Relaxed point defects in InGa3As4 (P-43m)

Each is one defect in a periodic cell, named by the atoms that it adds and removes. Nearby atoms may have rearranged, and its site needn't be the most stable one. Unless it was free, the lattice is the bulk crystal's, which may come from another functional.

Ti in place of one In atom (As24Ga18In5Ti, charge +1), relaxed in r2SCAN+rVV10:
48
Lattice="-5.7568 -5.7568 5.7568 -5.7568 5.7568 5.7568 -5.7568 0 -11.5137" pbc="T T T"
Ga -8.631 0.031 -8.632
As -7.257 1.514 -7.236
Ga -8.629 -2.875 -5.787
In -5.764 0 -5.746
Ga -8.64 2.893 -5.729
As -10.075 -4.31 -4.321
As -7.257 -1.512 -4.267
As -10.01 1.485 -4.262
Ga -11.536 -2.875 -2.882
Ga -8.626 -0.013 -2.878
Ga -2.881 -0.019 -2.878
Ga -11.473 2.891 -2.887
Ga -5.759 2.866 -2.876
As -7.254 -4.267 -1.509
As -10.009 -1.516 -1.508
As -4.279 -1.488 -1.495
As -12.995 1.513 -1.517
As -7.25 1.483 -1.49
As -10.016 4.275 -1.485
Ga -8.634 -2.899 -0.003
In -11.502 -0.001 -0.028
In -5.764 -0.002 0.021
Ga -8.633 2.872 -0.002
As -1.432 -1.429 1.431
As -10.012 -4.266 1.504
As -12.988 -1.484 1.489
As -7.257 -1.516 1.502
As -10.017 1.484 1.485
As -4.274 1.514 1.512
As -7.252 4.278 1.479
Ga -5.73 -2.877 2.874
Ga -14.388 -0.019 2.872
Ga -8.642 -0.014 2.871
Ga -11.511 2.866 2.868
Ga -5.794 2.894 2.879
As -4.25 -1.483 4.25
As -7.194 -4.311 4.316
As -10.009 -1.515 4.258
As -7.255 1.485 4.254
In -11.501 -0.002 5.737
Ga -8.626 2.89 5.721
Ti -5.759 -5.741 5.759
Ga -8.638 -2.875 5.781
In -5.754 0.009 5.752
As -10.011 1.511 7.23
As -7.26 -1.478 7.257
Ga -8.636 0.033 8.624
As -10.084 -1.425 10.08

Ti in place of one In atom (As24Ga18In5Ti, charge -1, atomic moments summing to 1.5 μB), relaxed in r2SCAN+rVV10:
48
Lattice="-5.7568 -5.7568 5.7568 -5.7568 5.7568 5.7568 -5.7568 0 -11.5137" pbc="T T T"
As -7.248 1.498 -7.263
In -5.755 0.001 -5.775
Ga -8.643 2.888 -5.786
Ga -8.646 -2.887 -5.747
As -10.054 -4.295 -4.306
As -7.243 -1.489 -4.27
As -10.016 1.499 -4.269
Ga -11.494 -2.886 -2.901
Ga -5.753 -2.875 -2.878
Ga -8.637 0.001 -2.888
Ga -2.863 0.026 -2.868
Ga -11.533 2.886 -2.895
As -7.247 -4.262 -1.492
As -10.02 -1.488 -1.495
As -4.253 -1.495 -1.5
As -13.012 1.496 -1.499
As -7.247 1.489 -1.492
As -10.013 4.263 -1.505
Ga -8.635 -2.875 -0.004
In -11.525 -0.001 -0.005
In -5.741 -0.001 -0.001
Ga -8.634 2.887 -0.003
As -10.021 -4.263 1.486
As -13.012 -1.493 1.496
As -7.247 -1.489 1.488
As -1.459 -1.458 1.456
As -10.02 1.491 1.488
As -4.254 1.498 1.494
As -7.255 4.265 1.498
Ga -11.517 -2.876 2.872
Ga -5.77 -2.888 2.892
Ga -14.405 0.025 2.862
Ga -8.632 0.001 2.88
Ga -2.868 -0.021 2.869
Ga -5.734 2.889 2.889
As -7.212 -4.294 4.298
As -10.024 -1.49 4.261
As -4.261 -1.493 4.263
As -7.251 1.499 4.262
Ga -8.62 -2.886 5.736
Ti -5.758 -5.754 5.756
In -11.513 0 5.766
In -5.756 0.001 5.753
Ga -8.623 2.886 5.78
As -7.25 -1.492 7.246
As -10.019 1.496 7.256
Ga -8.643 -0.02 8.639
As -10.055 -1.455 10.055

Ti in place of one In atom (As24Ga18In5Ti, charge -3, atomic moments summing to 1.5 μB), relaxed in r2SCAN+rVV10:
48
Lattice="-5.7568 -5.7568 5.7568 -5.7568 5.7568 5.7568 -5.7568 0 -11.5137" pbc="T T T"
As -7.224 1.496 -7.278
In -5.738 0.015 -5.761
Ga -8.63 2.918 -5.835
Ga -8.659 -2.892 -5.726
In -11.526 -0.023 -5.738
Ti -11.596 5.599 -5.65
As -10.065 -4.4 -4.389
As -12.996 -1.546 -4.271
As -7.258 -1.439 -4.262
As -10.023 1.533 -4.289
Ga -11.43 -2.934 -2.961
Ga -5.754 -2.824 -2.894
Ga -8.641 0.049 -2.888
Ga -2.838 0.035 -2.852
Ga -11.539 2.894 -2.883
As -7.253 -4.236 -1.512
As -10.022 -1.466 -1.505
As -4.252 -1.495 -1.482
As -13.021 1.501 -1.495
As -7.23 1.488 -1.483
As -10.017 4.275 -1.516
As -15.822 -1.385 -1.432
Ga -8.612 -2.81 -0.023
In -11.542 -0.007 -0.011
In -5.738 -0.003 0.021
Ga -8.643 2.887 -0.01
As -9.986 -4.232 1.482
As -13.001 -1.517 1.497
As -7.24 -1.479 1.509
As -1.585 -1.515 1.547
As -10.048 1.498 1.483
As -4.256 1.53 1.484
As -7.269 4.26 1.495
Ga -14.392 0.02 2.83
Ga -8.626 0.058 2.85
Ga -11.496 -2.865 2.882
Ga -5.775 -2.928 2.917
Ga -2.901 0.034 2.884
Ga -5.708 2.932 2.901
As -10.001 -1.457 4.24
As -4.272 -1.499 4.273
As -7.237 1.513 4.27
As -7.129 -4.387 4.353
Ga -8.576 -2.907 5.681
In -11.534 -0.002 5.745
Ga -8.652 2.853 5.768
As -10.038 1.467 7.252
Ga -8.63 -0.032 8.626

Ti in place of one In atom (As24Ga18In5Ti, charge -2, atomic moments summing to 2 μB), relaxed in r2SCAN+rVV10:
48
Lattice="-5.7568 -5.7568 5.7568 -5.7568 5.7568 5.7568 -5.7568 0 -11.5137" pbc="T T T"
As -7.236 1.495 -7.273
As -10.022 -1.503 -7.244
In -5.746 0.009 -5.767
Ga -8.637 2.893 -5.805
Ga -8.654 -2.89 -5.727
Ti -11.54 5.66 -5.717
As -10.071 -4.346 -4.352
As -7.251 -1.459 -4.26
As -10.024 1.514 -4.276
Ga -11.469 -2.909 -2.935
Ga -5.755 -2.845 -2.882
Ga -8.637 0.031 -2.881
Ga -2.849 0.034 -2.857
Ga -11.544 2.886 -2.882
As -7.251 -4.246 -1.5
As -10.022 -1.479 -1.502
As -4.251 -1.494 -1.49
As -15.801 -1.436 -1.462
As -13.023 1.497 -1.492
As -7.238 1.497 -1.489
As -10.015 4.268 -1.51
Ga -8.627 -2.84 -0.008
In -11.53 -0.001 -0.01
In -5.739 0.002 0.005
Ga -8.637 2.89 -0.007
As -10.005 -4.248 1.485
As -13.008 -1.501 1.492
As -7.242 -1.476 1.495
As -1.516 -1.483 1.5
As -10.035 1.5 1.486
As -4.25 1.51 1.485
As -7.262 4.265 1.497
Ga -14.405 0.03 2.845
Ga -11.507 -2.864 2.873
Ga -5.782 -2.909 2.913
Ga -8.633 0.029 2.866
Ga -2.888 -0.002 2.877
Ga -5.722 2.905 2.885
As -7.164 -4.351 4.334
As -10.014 -1.471 4.251
As -7.244 1.509 4.264
Ga -8.593 -2.898 5.703
In -11.522 0 5.757
In -5.759 -0.012 5.757
Ga -8.639 2.87 5.785
As -7.245 -1.514 7.236
As -10.03 1.481 7.263
Ga -8.632 -0.023 8.633

Ti in place of one In atom (As24Ga18In5Ti, atomic moments summing to 0.8 μB), relaxed in r2SCAN+rVV10:
48
Lattice="-5.7568 -5.7568 5.7568 -5.7568 5.7568 5.7568 -5.7568 0 -11.5137" pbc="T T T"
Ga -8.612 0.005 -8.653
As -7.24 1.5 -7.254
As -10.075 4.293 -7.191
Ga -8.631 -2.868 -5.768
In -5.746 0.005 -5.758
Ga -8.64 2.877 -5.765
As -10.06 -4.278 -4.321
As -7.245 -1.49 -4.27
As -10.008 1.485 -4.263
Ga -11.515 -2.873 -2.892
Ga -8.626 -0.005 -2.875
Ga -2.864 -0.001 -2.859
Ga -11.506 2.878 -2.895
Ga -5.758 2.876 -2.877
As -7.259 -4.263 -1.512
As -10.015 -1.499 -1.498
As -4.264 -1.499 -1.492
As -13.007 1.503 -1.504
As -7.245 1.49 -1.487
As -10.017 4.266 -1.501
Ga -8.634 -2.886 -0.004
In -11.516 -0.001 -0.016
In -5.748 -0.001 0.009
Ga -8.634 2.885 -0.003
As -10.007 -4.263 1.505
As -13.003 -1.496 1.486
As -7.25 -1.499 1.491
As -10.021 1.492 1.482
As -4.26 1.506 1.499
As -7.251 4.268 1.495
Ga -5.753 -2.876 2.884
Ga -14.404 -0.001 2.854
Ga -8.641 -0.006 2.868
Ga -11.512 2.878 2.869
Ga -5.761 2.883 2.889
As -4.248 -1.48 4.247
As -7.206 -4.28 4.316
As -10.023 -1.492 4.26
As -7.257 1.484 4.255
In -11.52 0.002 5.749
Ti -5.76 -5.743 5.761
Ga -8.636 -2.868 5.758
In -5.754 0.004 5.753
Ga -8.628 2.871 5.757
As -10.028 1.496 7.248
As -7.199 4.285 7.191
As -7.264 -1.477 7.259
Ga -8.656 0.005 8.646
